Relaxed structures from a DFT study of these cases:
- a 2-atom Mo cluster on bare TiN(111), ending in Ti
- a single Mo adatom on bare TiN(111), ending in Ti
- a 3-atom Mo cluster on bare TiN(111), ending in Ti
- a 4-atom Mo cluster on bare TiN(111), ending in Ti
- a 5-atom Mo cluster on bare TiN(111), ending in Ti
- a 6-atom Mo cluster on bare TiN(111), ending in Ti

They can include metastable forms and reference structures, such as a clean host or a free molecule. Learned potentials proposed many of the starting structures, and made any amorphous part.

A slab (Mo5N36O12Ti48), relaxed in PBEsol with the first 48 atoms held:
101
Lattice="10.3475 0 0 -5.1737 8.9612 0 0 0 26.7" pbc="T T F"
O 1.725 0 2
O 6.898 0 2
O -0.862 1.494 2
O 4.311 1.494 2
O 1.725 2.987 2
O 6.898 2.987 2
O -0.862 4.481 2
O 4.311 4.481 2
O -3.449 5.974 2
O 1.725 5.974 2
O -0.862 7.468 2
O 4.311 7.468 2
Ti 3.449 0 2.95
Ti 8.623 0 2.95
Ti 0.862 1.494 2.95
Ti 6.036 1.494 2.95
Ti -1.725 2.987 2.95
Ti 3.449 2.987 2.95
Ti 0.862 4.481 2.95
Ti 6.036 4.481 2.95
Ti -1.725 5.974 2.95
Ti 3.449 5.974 2.95
Ti -4.312 7.468 2.95
Ti 0.862 7.468 2.95
N 0 0 4.17
N 5.174 0 4.17
N 2.587 1.494 4.17
N 7.761 1.494 4.17
N 0 2.987 4.17
N 5.174 2.987 4.17
N -2.587 4.481 4.17
N 2.587 4.481 4.17
N 0 5.974 4.17
N 5.174 5.974 4.17
N -2.587 7.468 4.17
N 2.587 7.468 4.17
Ti 1.725 0 5.389
Ti 6.898 0 5.389
Ti -0.862 1.494 5.389
Ti 4.311 1.494 5.389
Ti 1.725 2.987 5.389
Ti 6.898 2.987 5.389
Ti -0.862 4.481 5.389
Ti 4.311 4.481 5.389
Ti -3.449 5.974 5.389
Ti 1.725 5.974 5.389
Ti -0.862 7.468 5.389
Ti 4.311 7.468 5.389
N 0.867 1.484 6.604
N 6.02 1.499 6.607
N -1.724 2.99 6.593
N 3.437 2.99 6.616
N 0.871 4.497 6.608
N 6.025 4.479 6.615
N -1.72 5.98 6.609
N 3.458 5.978 6.62
N 6.044 7.45 6.622
N 0.87 7.482 6.613
N -1.733 8.957 6.616
N 3.456 8.952 6.606
Ti 5.151 0.006 7.84
Ti 2.581 1.483 7.847
Ti 7.757 1.494 7.78
Ti 0.017 2.991 7.775
Ti 5.139 3.005 7.846
Ti 7.752 4.484 7.811
Ti 0.013 6.011 7.832
Ti -5.16 8.936 7.838
Ti 2.596 4.502 7.854
Ti 5.182 5.948 7.872
Ti -2.572 7.455 7.862
Ti 2.6 7.473 7.852
N -0.849 1.474 8.982
N 1.728 2.99 9.014
N 6.91 3.003 8.998
N -0.87 4.476 8.973
N 1.719 8.953 9.022
N 4.281 1.497 9.085
N 4.315 4.484 9.131
N 1.737 6.003 9.088
N 6.895 5.956 9.093
N -0.858 7.481 9.101
N 4.314 7.468 9.073
N -3.451 8.952 9.07
Ti 6.09 1.505 10.087
Ti 0.821 4.437 10.12
Ti -1.722 5.884 10.141
Ti 3.432 0.011 10.172
Ti 8.598 0.084 10.204
Ti 0.812 1.53 10.186
Ti -1.684 2.958 10.182
Ti 3.421 2.995 10.171
Ti 6.124 4.421 10.236
Ti 3.447 5.995 10.175
Ti 0.859 7.484 10.16
Ti 6.009 7.499 10.173
Mo 7.319 1.73 12.165
Mo 9.953 0.532 12.277
Mo 0.424 3.28 12.279
Mo -1.796 4.24 12.282
Mo 9.12 2.118 13.663

A slab (Mo5N36O12Ti48, net moment 1.2 μB), relaxed in r2SCAN+rVV10 with the first 48 atoms held:
101
Lattice="10.3475 0 0 -5.1737 8.9612 0 0 0 26.7" pbc="T T F"
O 1.725 0 2
O 6.898 0 2
O -0.862 1.494 2
O 4.311 1.494 2
O 1.725 2.987 2
O 6.898 2.987 2
O -0.862 4.481 2
O 4.311 4.481 2
O -3.449 5.974 2
O 1.725 5.974 2
O -0.862 7.468 2
O 4.311 7.468 2
Ti 3.449 0 2.95
Ti 8.623 0 2.95
Ti 0.862 1.494 2.95
Ti 6.036 1.494 2.95
Ti -1.725 2.987 2.95
Ti 3.449 2.987 2.95
Ti 0.862 4.481 2.95
Ti 6.036 4.481 2.95
Ti -1.725 5.974 2.95
Ti 3.449 5.974 2.95
Ti -4.312 7.468 2.95
Ti 0.862 7.468 2.95
N 0 0 4.17
N 5.174 0 4.17
N 2.587 1.494 4.17
N 7.761 1.494 4.17
N 0 2.987 4.17
N 5.174 2.987 4.17
N -2.587 4.481 4.17
N 2.587 4.481 4.17
N 0 5.974 4.17
N 5.174 5.974 4.17
N -2.587 7.468 4.17
N 2.587 7.468 4.17
Ti 1.725 0 5.389
Ti 6.898 0 5.389
Ti -0.862 1.494 5.389
Ti 4.311 1.494 5.389
Ti 1.725 2.987 5.389
Ti 6.898 2.987 5.389
Ti -0.862 4.481 5.389
Ti 4.311 4.481 5.389
Ti -3.449 5.974 5.389
Ti 1.725 5.974 5.389
Ti -0.862 7.468 5.389
Ti 4.311 7.468 5.389
N 3.456 0.009 6.635
N 0.878 1.486 6.633
N 6.044 1.498 6.628
N -1.714 2.978 6.618
N 3.445 2.987 6.633
N 0.857 4.474 6.623
N 6.025 4.473 6.611
N -1.733 5.979 6.61
N 3.43 5.972 6.622
N -4.313 7.475 6.618
N 0.859 7.477 6.625
N 3.461 8.955 6.628
Ti 7.75 4.465 7.801
Ti -0.012 5.976 7.819
Ti 5.149 5.973 7.811
Ti 0.02 0 7.88
Ti 5.187 0.037 7.881
Ti 2.605 1.491 7.898
Ti 7.786 1.475 7.858
Ti 0.02 2.961 7.879
Ti 5.166 2.976 7.867
Ti 2.551 4.472 7.872
Ti -2.592 7.49 7.854
Ti 2.578 7.478 7.868
N 6.89 2.981 9.025
N -0.853 4.47 9.017
N -3.454 5.983 9.002
N -0.871 7.474 9.046
N 1.747 0.009 9.129
N 6.916 0.023 9.104
N -0.846 1.477 9.108
N 4.316 1.497 9.143
N 1.734 2.983 9.124
N 4.288 4.474 9.057
N 1.709 5.976 9.074
N 4.306 7.465 9.065
Ti 0.863 1.505 10.239
Ti 6.07 1.538 10.22
Ti -1.739 3.037 10.184
Ti 3.464 3.01 10.235
Ti 6.046 4.552 10.212
Ti -1.732 5.925 10.232
Ti 3.506 5.979 10.229
Ti 0.835 7.43 10.165
Ti 6.031 7.406 10.231
Ti 3.455 8.953 10.229
Ti 0.807 4.53 10.256
Ti -1.71 8.897 10.263
Mo 5.073 6.082 12.243
Mo 7.185 3.923 12.33
Mo -0.103 6.314 12.265
Mo -2.953 6.322 12.431
Mo -0.764 4.185 12.513

A slab (Mo5N36O12Ti48), relaxed in RPBE with the first 48 atoms held:
101
Lattice="10.3475 0 0 -5.1737 8.9612 0 0 0 26.7" pbc="T T F"
O 1.725 0 2
O 6.898 0 2
O -0.862 1.494 2
O 4.311 1.494 2
O 1.725 2.987 2
O 6.898 2.987 2
O -0.862 4.481 2
O 4.311 4.481 2
O -3.449 5.974 2
O 1.725 5.974 2
O -0.862 7.468 2
O 4.311 7.468 2
Ti 3.449 0 2.95
Ti 8.623 0 2.95
Ti 0.862 1.494 2.95
Ti 6.036 1.494 2.95
Ti -1.725 2.987 2.95
Ti 3.449 2.987 2.95
Ti 0.862 4.481 2.95
Ti 6.036 4.481 2.95
Ti -1.725 5.974 2.95
Ti 3.449 5.974 2.95
Ti -4.312 7.468 2.95
Ti 0.862 7.468 2.95
N 0 0 4.17
N 5.174 0 4.17
N 2.587 1.494 4.17
N 7.761 1.494 4.17
N 0 2.987 4.17
N 5.174 2.987 4.17
N -2.587 4.481 4.17
N 2.587 4.481 4.17
N 0 5.974 4.17
N 5.174 5.974 4.17
N -2.587 7.468 4.17
N 2.587 7.468 4.17
Ti 1.725 0 5.389
Ti 6.898 0 5.389
Ti -0.862 1.494 5.389
Ti 4.311 1.494 5.389
Ti 1.725 2.987 5.389
Ti 6.898 2.987 5.389
Ti -0.862 4.481 5.389
Ti 4.311 4.481 5.389
Ti -3.449 5.974 5.389
Ti 1.725 5.974 5.389
Ti -0.862 7.468 5.389
Ti 4.311 7.468 5.389
N 6.026 4.474 6.647
N -1.732 5.979 6.646
N 3.456 0.008 6.668
N 0.877 1.486 6.666
N 6.044 1.499 6.662
N -1.716 2.979 6.653
N 3.445 2.987 6.666
N 0.857 4.475 6.656
N 3.432 5.972 6.655
N -4.312 7.474 6.653
N 0.858 7.476 6.658
N 3.46 8.956 6.66
Ti 0.019 0.001 7.933
Ti 5.188 0.037 7.934
Ti 7.787 1.476 7.914
Ti 0.019 2.959 7.934
Ti 5.166 2.977 7.922
Ti 2.551 4.47 7.926
Ti 7.751 4.466 7.86
Ti -0.01 5.976 7.876
Ti 5.149 5.974 7.871
Ti -2.592 7.49 7.912
Ti 2.576 7.48 7.918
Ti 2.606 1.492 7.951
N 6.889 2.983 9.107
N -0.853 4.468 9.099
N 4.288 4.474 9.136
N -3.452 5.984 9.088
N 1.71 5.976 9.15
N -0.872 7.474 9.128
N 4.305 7.467 9.143
N 1.746 0.009 9.208
N 6.918 0.022 9.185
N -0.845 1.476 9.192
N 4.316 1.498 9.222
N 1.733 2.982 9.204
Ti 0.865 1.508 10.326
Ti 6.066 1.538 10.31
Ti -1.74 3.033 10.28
Ti 3.466 3.011 10.327
Ti 6.046 4.554 10.314
Ti -1.728 5.923 10.335
Ti 3.499 5.98 10.319
Ti 0.835 7.43 10.256
Ti 6.029 7.41 10.333
Ti 3.453 8.948 10.315
Ti 0.81 4.527 10.352
Ti -1.711 8.903 10.355
Mo 5.05 6.092 12.389
Mo -0.089 6.324 12.411
Mo 7.175 3.898 12.473
Mo -2.958 6.314 12.578
Mo -0.747 4.17 12.656

A slab (Mo5N36O12Ti48, net moment 1.7 μB), relaxed in r2SCAN+rVV10 with the first 48 atoms held:
101
Lattice="10.3475 0 0 -5.1737 8.9612 0 0 0 26.7" pbc="T T F"
O 1.725 0 2
O 6.898 0 2
O -0.862 1.494 2
O 4.311 1.494 2
O 1.725 2.987 2
O 6.898 2.987 2
O -0.862 4.481 2
O 4.311 4.481 2
O -3.449 5.974 2
O 1.725 5.974 2
O -0.862 7.468 2
O 4.311 7.468 2
Ti 3.449 0 2.95
Ti 8.623 0 2.95
Ti 0.862 1.494 2.95
Ti 6.036 1.494 2.95
Ti -1.725 2.987 2.95
Ti 3.449 2.987 2.95
Ti 0.862 4.481 2.95
Ti 6.036 4.481 2.95
Ti -1.725 5.974 2.95
Ti 3.449 5.974 2.95
Ti -4.312 7.468 2.95
Ti 0.862 7.468 2.95
N 0 0 4.17
N 5.174 0 4.17
N 2.587 1.494 4.17
N 7.761 1.494 4.17
N 0 2.987 4.17
N 5.174 2.987 4.17
N -2.587 4.481 4.17
N 2.587 4.481 4.17
N 0 5.974 4.17
N 5.174 5.974 4.17
N -2.587 7.468 4.17
N 2.587 7.468 4.17
Ti 1.725 0 5.389
Ti 6.898 0 5.389
Ti -0.862 1.494 5.389
Ti 4.311 1.494 5.389
Ti 1.725 2.987 5.389
Ti 6.898 2.987 5.389
Ti -0.862 4.481 5.389
Ti 4.311 4.481 5.389
Ti -3.449 5.974 5.389
Ti 1.725 5.974 5.389
Ti -0.862 7.468 5.389
Ti 4.311 7.468 5.389
N 8.629 0.007 6.618
N 0.855 1.499 6.633
N 6.039 1.503 6.617
N -1.716 3.002 6.635
N 3.451 2.978 6.629
N 0.867 4.476 6.628
N 6.045 4.477 6.633
N -1.731 5.976 6.628
N 3.455 5.96 6.623
N 0.861 7.464 6.609
N 6.027 7.465 6.629
N -1.74 8.959 6.623
Ti 5.163 0.009 7.804
Ti 2.6 7.463 7.805
Ti -0.002 0.003 7.88
Ti 2.562 1.496 7.869
Ti 7.77 1.51 7.852
Ti 0.016 3.003 7.89
Ti 5.178 2.987 7.88
Ti -2.58 4.503 7.889
Ti 2.593 4.453 7.867
Ti -0.005 5.965 7.856
Ti 5.187 5.954 7.87
Ti -2.615 7.459 7.867
N 6.915 0.029 9.011
N 4.303 1.501 9.046
N 1.724 5.964 9.027
N -0.871 7.462 9.027
N 4.321 7.463 9.047
N 1.7 -0.001 9.103
N -0.863 1.497 9.084
N 1.724 2.983 9.128
N 6.902 2.988 9.083
N -0.855 4.493 9.117
N 4.324 4.459 9.104
N 6.895 5.971 9.128
Ti 3.485 0.002 10.15
Ti 0.843 1.488 10.242
Ti 3.452 2.961 10.232
Ti 8.604 2.953 10.212
Ti 6.042 4.461 10.241
Ti 3.432 6.006 10.154
Ti 0.874 7.491 10.161
Ti 6.012 7.457 10.233
Ti 6.034 1.423 10.253
Ti 0.867 4.556 10.268
Ti -1.662 6.015 10.268
Ti 3.389 8.925 10.253
Mo 4.922 0.012 12.349
Mo 0.353 6.584 12.343
Mo 7.593 1.202 12.35
Mo 2.72 7.256 12.351
Mo 1.593 8.73 13.863

A slab (Mo5N36O12Ti48, net moment 1 μB), relaxed in RPBE with the first 48 atoms held:
101
Lattice="10.3475 0 0 -5.1737 8.9612 0 0 0 26.7" pbc="T T F"
O 1.725 0 2
O 6.898 0 2
O -0.862 1.494 2
O 4.311 1.494 2
O 1.725 2.987 2
O 6.898 2.987 2
O -0.862 4.481 2
O 4.311 4.481 2
O -3.449 5.974 2
O 1.725 5.974 2
O -0.862 7.468 2
O 4.311 7.468 2
Ti 3.449 0 2.95
Ti 8.623 0 2.95
Ti 0.862 1.494 2.95
Ti 6.036 1.494 2.95
Ti -1.725 2.987 2.95
Ti 3.449 2.987 2.95
Ti 0.862 4.481 2.95
Ti 6.036 4.481 2.95
Ti -1.725 5.974 2.95
Ti 3.449 5.974 2.95
Ti -4.312 7.468 2.95
Ti 0.862 7.468 2.95
N 0 0 4.17
N 5.174 0 4.17
N 2.587 1.494 4.17
N 7.761 1.494 4.17
N 0 2.987 4.17
N 5.174 2.987 4.17
N -2.587 4.481 4.17
N 2.587 4.481 4.17
N 0 5.974 4.17
N 5.174 5.974 4.17
N -2.587 7.468 4.17
N 2.587 7.468 4.17
Ti 1.725 0 5.389
Ti 6.898 0 5.389
Ti -0.862 1.494 5.389
Ti 4.311 1.494 5.389
Ti 1.725 2.987 5.389
Ti 6.898 2.987 5.389
Ti -0.862 4.481 5.389
Ti 4.311 4.481 5.389
Ti -3.449 5.974 5.389
Ti 1.725 5.974 5.389
Ti -0.862 7.468 5.389
Ti 4.311 7.468 5.389
N 0.861 7.465 6.645
N 8.628 0.006 6.652
N 0.854 1.499 6.665
N 6.039 1.501 6.652
N -1.717 3.001 6.668
N 3.451 2.978 6.662
N 0.867 4.478 6.661
N 6.045 4.476 6.665
N -1.73 5.977 6.661
N 3.455 5.961 6.657
N 6.027 7.465 6.662
N -1.739 8.959 6.657
Ti -0.002 0.003 7.932
Ti 5.162 0.008 7.864
Ti 2.559 1.495 7.922
Ti 7.77 1.51 7.913
Ti 0.018 3.004 7.94
Ti 5.177 2.987 7.932
Ti -2.581 4.505 7.94
Ti 2.593 4.451 7.921
Ti -0.004 5.968 7.915
Ti 5.188 5.951 7.922
Ti -2.616 7.458 7.921
Ti 2.599 7.462 7.864
N 6.916 0.031 9.096
N 4.302 1.498 9.126
N 1.724 5.967 9.108
N -0.868 7.464 9.108
N 4.32 7.462 9.126
N -0.863 1.498 9.162
N 1.722 2.98 9.215
N 6.902 2.989 9.162
N -0.855 4.494 9.193
N 4.324 4.455 9.185
N 6.894 5.969 9.215
N -3.478 8.96 9.185
Ti 3.48 0 10.245
Ti 3.434 6.001 10.245
Ti 0.837 1.486 10.328
Ti 3.451 2.959 10.317
Ti 8.607 2.96 10.299
Ti 6.042 4.456 10.328
Ti 0.881 7.5 10.269
Ti 6.011 7.455 10.317
Ti 6.029 1.43 10.352
Ti 0.866 4.556 10.359
Ti -1.661 6.016 10.359
Ti 3.398 8.924 10.352
Mo 4.892 0.016 12.501
Mo 7.584 1.19 12.491
Mo 0.35 6.58 12.483
Mo 2.742 7.233 12.501
Mo 1.582 8.715 14.028

A slab (Mo6N36O12Ti48), relaxed in PBEsol with the first 48 atoms held:
102
Lattice="10.3475 0 0 -5.1737 8.9612 0 0 0 26.7" pbc="T T F"
O 1.725 0 2
O 6.898 0 2
O -0.862 1.494 2
O 4.311 1.494 2
O 1.725 2.987 2
O 6.898 2.987 2
O -0.862 4.481 2
O 4.311 4.481 2
O -3.449 5.974 2
O 1.725 5.974 2
O -0.862 7.468 2
O 4.311 7.468 2
Ti 3.449 0 2.95
Ti 8.623 0 2.95
Ti 0.862 1.494 2.95
Ti 6.036 1.494 2.95
Ti -1.725 2.987 2.95
Ti 3.449 2.987 2.95
Ti 0.862 4.481 2.95
Ti 6.036 4.481 2.95
Ti -1.725 5.974 2.95
Ti 3.449 5.974 2.95
Ti -4.312 7.468 2.95
Ti 0.862 7.468 2.95
N 0 0 4.17
N 5.174 0 4.17
N 2.587 1.494 4.17
N 7.761 1.494 4.17
N 0 2.987 4.17
N 5.174 2.987 4.17
N -2.587 4.481 4.17
N 2.587 4.481 4.17
N 0 5.974 4.17
N 5.174 5.974 4.17
N -2.587 7.468 4.17
N 2.587 7.468 4.17
Ti 1.725 0 5.389
Ti 6.898 0 5.389
Ti -0.862 1.494 5.389
Ti 4.311 1.494 5.389
Ti 1.725 2.987 5.389
Ti 6.898 2.987 5.389
Ti -0.862 4.481 5.389
Ti 4.311 4.481 5.389
Ti -3.449 5.974 5.389
Ti 1.725 5.974 5.389
Ti -0.862 7.468 5.389
Ti 4.311 7.468 5.389
N 3.459 0.003 6.603
N 0.865 1.494 6.6
N 6.025 1.504 6.615
N 3.452 3.009 6.616
N 8.624 2.983 6.609
N 0.873 4.486 6.622
N 6.042 4.476 6.613
N -1.708 5.959 6.614
N 3.442 5.982 6.62
N -4.306 7.458 6.598
N 0.857 7.47 6.621
N 3.436 8.955 6.609
Ti 5.172 0.014 7.847
Ti 2.604 1.507 7.815
Ti 7.736 1.489 7.834
Ti 0.012 2.99 7.817
Ti 7.77 4.453 7.841
Ti 5.164 5.965 7.825
Ti -2.557 7.45 7.791
Ti 5.169 8.932 7.784
Ti 5.169 3.007 7.864
Ti 2.59 4.512 7.869
Ti 0.018 5.967 7.868
Ti 2.565 7.468 7.866
N 1.741 0.015 8.983
N 9.463 1.49 8.99
N 1.737 2.986 9.048
N -3.438 5.968 8.995
N 4.31 7.451 9.041
N 6.878 0.003 9.088
N 4.319 1.526 9.071
N 6.893 2.981 9.082
N -0.849 4.489 9.079
N 4.308 4.498 9.113
N 1.73 5.987 9.144
N -0.861 7.449 9.055
Ti 0.821 1.474 10.139
Ti -4.279 7.492 10.132
Ti -1.755 8.96 10.126
Ti 8.665 0.034 10.154
Ti 6.062 1.501 10.179
Ti -1.691 2.969 10.185
Ti 3.418 2.953 10.182
Ti 0.832 4.41 10.196
Ti 6.063 4.548 10.164
Ti -1.786 6.021 10.233
Ti 3.511 6.005 10.206
Ti 0.827 7.478 10.185
Mo 2.094 1.203 12.325
Mo 8.629 1.476 12.287
Mo 6.289 6.279 12.313
Mo 0.107 2.818 12.414
Mo -2.326 7.698 12.355
Mo -5.024 8.791 12.433

A slab (Mo6N36O12Ti48), relaxed in PBEsol with the first 48 atoms held:
102
Lattice="10.3475 0 0 -5.1737 8.9612 0 0 0 26.7" pbc="T T F"
O 1.725 0 2
O 6.898 0 2
O -0.862 1.494 2
O 4.311 1.494 2
O 1.725 2.987 2
O 6.898 2.987 2
O -0.862 4.481 2
O 4.311 4.481 2
O -3.449 5.974 2
O 1.725 5.974 2
O -0.862 7.468 2
O 4.311 7.468 2
Ti 3.449 0 2.95
Ti 8.623 0 2.95
Ti 0.862 1.494 2.95
Ti 6.036 1.494 2.95
Ti -1.725 2.987 2.95
Ti 3.449 2.987 2.95
Ti 0.862 4.481 2.95
Ti 6.036 4.481 2.95
Ti -1.725 5.974 2.95
Ti 3.449 5.974 2.95
Ti -4.312 7.468 2.95
Ti 0.862 7.468 2.95
N 0 0 4.17
N 5.174 0 4.17
N 2.587 1.494 4.17
N 7.761 1.494 4.17
N 0 2.987 4.17
N 5.174 2.987 4.17
N -2.587 4.481 4.17
N 2.587 4.481 4.17
N 0 5.974 4.17
N 5.174 5.974 4.17
N -2.587 7.468 4.17
N 2.587 7.468 4.17
Ti 1.725 0 5.389
Ti 6.898 0 5.389
Ti -0.862 1.494 5.389
Ti 4.311 1.494 5.389
Ti 1.725 2.987 5.389
Ti 6.898 2.987 5.389
Ti -0.862 4.481 5.389
Ti 4.311 4.481 5.389
Ti -3.449 5.974 5.389
Ti 1.725 5.974 5.389
Ti -0.862 7.468 5.389
Ti 4.311 7.468 5.389
N 8.627 0.009 6.596
N 0.873 1.509 6.612
N 6.025 1.487 6.609
N -1.719 3.002 6.607
N 3.458 2.976 6.613
N 0.863 4.494 6.606
N 6.035 4.471 6.621
N -1.729 5.983 6.621
N 3.464 5.978 6.605
N -4.305 7.467 6.619
N 0.853 7.472 6.604
N -1.738 8.955 6.624
Ti 0.02 0.017 7.803
Ti 7.749 1.513 7.798
Ti 0.014 3.016 7.831
Ti -2.584 4.49 7.849
Ti 2.612 4.481 7.792
Ti 5.203 5.969 7.848
Ti 2.592 7.478 7.782
Ti -0.024 8.952 7.849
Ti 2.588 1.494 7.866
Ti 5.184 2.957 7.859
Ti -0.016 5.988 7.85
Ti -2.603 7.452 7.879
N 6.894 0.016 8.983
N -0.859 1.502 8.993
N 1.735 2.988 9.049
N 4.331 4.478 9.042
N 1.717 5.971 8.985
N 4.324 7.46 9.001
N 1.71 0.008 9.072
N 4.309 1.472 9.107
N 6.895 3.005 9.065
N -0.86 4.509 9.076
N 6.9 5.966 9.132
N -0.871 7.474 9.104
Ti 8.6 0 10.124
Ti 8.623 2.957 10.105
Ti 3.453 0.009 10.197
Ti 0.786 1.444 10.248
Ti 6.091 1.458 10.19
Ti 3.415 3.048 10.155
Ti 0.909 4.481 10.171
Ti 6.02 4.481 10.177
Ti -1.689 5.983 10.186
Ti 3.366 5.955 10.17
Ti 0.941 7.485 10.2
Ti 5.938 7.543 10.218
Mo 2.698 4.38 12.231
Mo 8.507 1.414 12.282
Mo 1.181 5.985 12.338
Mo 3.261 7.428 12.341
Mo -5.022 8.949 12.264
Mo 6.583 0.008 12.374

A slab (Mo6N36O12Ti48), relaxed in PBEsol with the first 48 atoms held:
102
Lattice="10.3475 0 0 -5.1737 8.9612 0 0 0 26.7" pbc="T T F"
O 1.725 0 2
O 6.898 0 2
O -0.862 1.494 2
O 4.311 1.494 2
O 1.725 2.987 2
O 6.898 2.987 2
O -0.862 4.481 2
O 4.311 4.481 2
O -3.449 5.974 2
O 1.725 5.974 2
O -0.862 7.468 2
O 4.311 7.468 2
Ti 3.449 0 2.95
Ti 8.623 0 2.95
Ti 0.862 1.494 2.95
Ti 6.036 1.494 2.95
Ti -1.725 2.987 2.95
Ti 3.449 2.987 2.95
Ti 0.862 4.481 2.95
Ti 6.036 4.481 2.95
Ti -1.725 5.974 2.95
Ti 3.449 5.974 2.95
Ti -4.312 7.468 2.95
Ti 0.862 7.468 2.95
N 0 0 4.17
N 5.174 0 4.17
N 2.587 1.494 4.17
N 7.761 1.494 4.17
N 0 2.987 4.17
N 5.174 2.987 4.17
N -2.587 4.481 4.17
N 2.587 4.481 4.17
N 0 5.974 4.17
N 5.174 5.974 4.17
N -2.587 7.468 4.17
N 2.587 7.468 4.17
Ti 1.725 0 5.389
Ti 6.898 0 5.389
Ti -0.862 1.494 5.389
Ti 4.311 1.494 5.389
Ti 1.725 2.987 5.389
Ti 6.898 2.987 5.389
Ti -0.862 4.481 5.389
Ti 4.311 4.481 5.389
Ti -3.449 5.974 5.389
Ti 1.725 5.974 5.389
Ti -0.862 7.468 5.389
Ti 4.311 7.468 5.389
N 3.441 0.001 6.614
N 8.635 0.013 6.604
N 0.875 1.506 6.622
N 6.043 1.488 6.614
N -1.716 2.989 6.613
N 3.457 2.984 6.615
N 0.859 4.484 6.607
N 6.036 4.472 6.608
N -1.74 5.976 6.613
N 3.449 5.979 6.596
N -4.311 7.478 6.608
N 0.853 7.472 6.605
Ti 0.021 0.026 7.845
Ti 5.153 0 7.828
Ti 7.778 1.503 7.835
Ti 5.187 2.95 7.84
Ti 2.597 4.484 7.809
Ti 7.755 4.465 7.841
Ti -0.037 5.979 7.822
Ti 5.167 5.977 7.803
Ti 2.591 7.478 7.792
Ti 2.61 1.505 7.86
Ti 0.006 3.002 7.85
Ti -2.602 7.475 7.856
N 6.894 0.011 8.995
N 1.746 2.985 9.045
N 4.293 4.515 9.017
N -3.44 5.979 9.033
N 1.739 5.979 8.996
N 4.304 7.462 9.007
N 1.73 0.005 9.086
N -0.839 1.514 9.07
N 4.319 1.484 9.113
N 6.922 2.963 9.082
N -0.875 4.482 9.069
N -0.899 7.474 9.064
Ti 0.921 4.521 10.134
Ti 6.001 4.529 10.076
Ti 0.889 7.461 10.092
Ti 3.453 0.001 10.172
Ti 0.873 1.47 10.194
Ti 6.065 1.471 10.153
Ti -1.708 2.986 10.175
Ti 3.444 3.088 10.185
Ti -1.694 5.966 10.171
Ti 5.967 7.424 10.194
Ti 3.462 8.94 10.151
Ti 3.405 6.065 10.366
Mo 5.063 5.378 12.184
Mo 0.942 5.846 12.339
Mo 2.02 8.12 12.251
Mo 4.841 8.244 12.27
Mo 2.494 4.181 12.354
Mo 3.504 6.614 13.362

A slab (Mo6N36O12Ti48), relaxed in PBEsol with the first 48 atoms held:
102
Lattice="10.3475 0 0 -5.1737 8.9612 0 0 0 26.7" pbc="T T F"
O 1.725 0 2
O 6.898 0 2
O -0.862 1.494 2
O 4.311 1.494 2
O 1.725 2.987 2
O 6.898 2.987 2
O -0.862 4.481 2
O 4.311 4.481 2
O -3.449 5.974 2
O 1.725 5.974 2
O -0.862 7.468 2
O 4.311 7.468 2
Ti 3.449 0 2.95
Ti 8.623 0 2.95
Ti 0.862 1.494 2.95
Ti 6.036 1.494 2.95
Ti -1.725 2.987 2.95
Ti 3.449 2.987 2.95
Ti 0.862 4.481 2.95
Ti 6.036 4.481 2.95
Ti -1.725 5.974 2.95
Ti 3.449 5.974 2.95
Ti -4.312 7.468 2.95
Ti 0.862 7.468 2.95
N 0 0 4.17
N 5.174 0 4.17
N 2.587 1.494 4.17
N 7.761 1.494 4.17
N 0 2.987 4.17
N 5.174 2.987 4.17
N -2.587 4.481 4.17
N 2.587 4.481 4.17
N 0 5.974 4.17
N 5.174 5.974 4.17
N -2.587 7.468 4.17
N 2.587 7.468 4.17
Ti 1.725 0 5.389
Ti 6.898 0 5.389
Ti -0.862 1.494 5.389
Ti 4.311 1.494 5.389
Ti 1.725 2.987 5.389
Ti 6.898 2.987 5.389
Ti -0.862 4.481 5.389
Ti 4.311 4.481 5.389
Ti -3.449 5.974 5.389
Ti 1.725 5.974 5.389
Ti -0.862 7.468 5.389
Ti 4.311 7.468 5.389
N 8.627 0.008 6.606
N 0.857 1.491 6.611
N 6.044 1.502 6.607
N -1.714 3.006 6.614
N 3.455 2.979 6.614
N 0.874 4.48 6.608
N 6.044 4.489 6.616
N -1.731 5.983 6.612
N 3.453 5.969 6.615
N 0.864 7.47 6.598
N 6.022 7.467 6.621
N -1.736 8.958 6.605
Ti 2.566 1.481 7.835
Ti 7.79 1.524 7.828
Ti 0.02 2.988 7.842
Ti 5.189 3.004 7.836
Ti 2.624 4.453 7.842
Ti 0 5.98 7.805
Ti -2.625 7.463 7.846
Ti 2.579 7.468 7.816
Ti -0.005 8.959 7.796
Ti 10.339 0.009 7.851
Ti -2.578 4.506 7.86
Ti 5.162 5.957 7.857
N 6.901 -0.001 8.978
N 4.295 1.5 8.992
N -0.87 4.484 9.046
N 1.709 6.01 8.994
N -0.837 7.466 9.01
N 4.298 7.461 9.03
N -0.852 1.51 9.08
N 1.744 2.96 9.083
N 6.922 3.024 9.053
N 4.325 4.469 9.107
N -3.451 5.976 9.106
N -3.478 8.953 9.086
Ti 6.044 1.485 10.088
Ti 0.858 4.536 10.071
Ti -1.687 8.942 10.118
Ti 0.862 1.484 10.178
Ti 3.458 2.945 10.16
Ti 8.621 2.978 10.165
Ti 6.036 4.486 10.173
Ti -1.625 6.044 10.217
Ti 3.365 6.014 10.181
Ti 6.021 7.46 10.196
Ti 3.402 8.947 10.173
Ti 0.877 7.573 10.37
Mo 0.901 5.784 12.187
Mo 4.588 0.606 12.342
Mo 7.074 0.877 12.251
Mo -1.373 7.415 12.336
Mo 3.331 7.398 12.271
Mo 1.302 7.747 13.346
